RbLiMgF4 (P4/mmm)

This crystal was modelled from CsLiMgF4 (P4/mmm; itself a randomly generated crystal) by replacing Cs by Rb.

VASP relaxed the cell in PBEsol, with PBE PAW potentials (Li_sv, F, Mg, Rb_sv), a 520 eV cutoff, Gaussian smearing of 0.02 eV. That geometry also served for the hybrid PBE0@PBE (GPAW). A copy was also relaxed with the machine-learned potential PET-MAD-S 1.6.

Computing times, on virtual CPUs of a shared server
Method | k-points | One run
PBEsol (VASP) | 7×7×4 | not given
PBE0@PBE (GPAW) | 4×4×2 | 97 s on 2 CPUs
PET-MAD-S 1.6 | n/a | under 1 s on 1 CPU
One run is the wall time to compute the 7-atom cell from scratch, at fixed geometry with those k-points, plus any analysis of its bands, orbitals and charges, which differs between methods.

A machine-learned potential finds that this structure, once disturbed, distorts and gains at least 98 meV per atom.

The crystal is tetragonal (P4/mmm). Its primitive cell in extended XYZ format, in Å:
7
Lattice="2.7555 0 2.7555 2.7555 0 -2.7555 0 6.8578 0" pbc="T T T"
Li 2.755 0 0
F 1.378 0 1.378
F 1.378 0 -1.378
F 0 1.941 0
F 0 4.917 0
Mg 0 0 0
Rb 2.755 3.429 0

Mg has 6 F at 1.94 to 1.95 Å.

Property | Method and value
Band gap (eV) | PBEsol gives 5.53, PBE0@PBE gives 8.55
Formation energy (eV/atom) | PBEsol gives −3.006, PET-MAD-S 1.6 gives −3.258
Volume per atom (Å³) | PBEsol gives 14.88, PET-MAD-S 1.6 gives 14.81
Harmonic-mean electron mass (m_e) | PBEsol gives 0.561
Highest TO phonon at Γ (cm⁻¹) | PBEsol gives 560, PET-MAD-S 1.6 gives 573

In PBEsol the gap is indirect; the valence edge is mainly F p; the conduction edge is mainly F s and Rb s.

At 0 K, PBEsol finds it unstable against strain.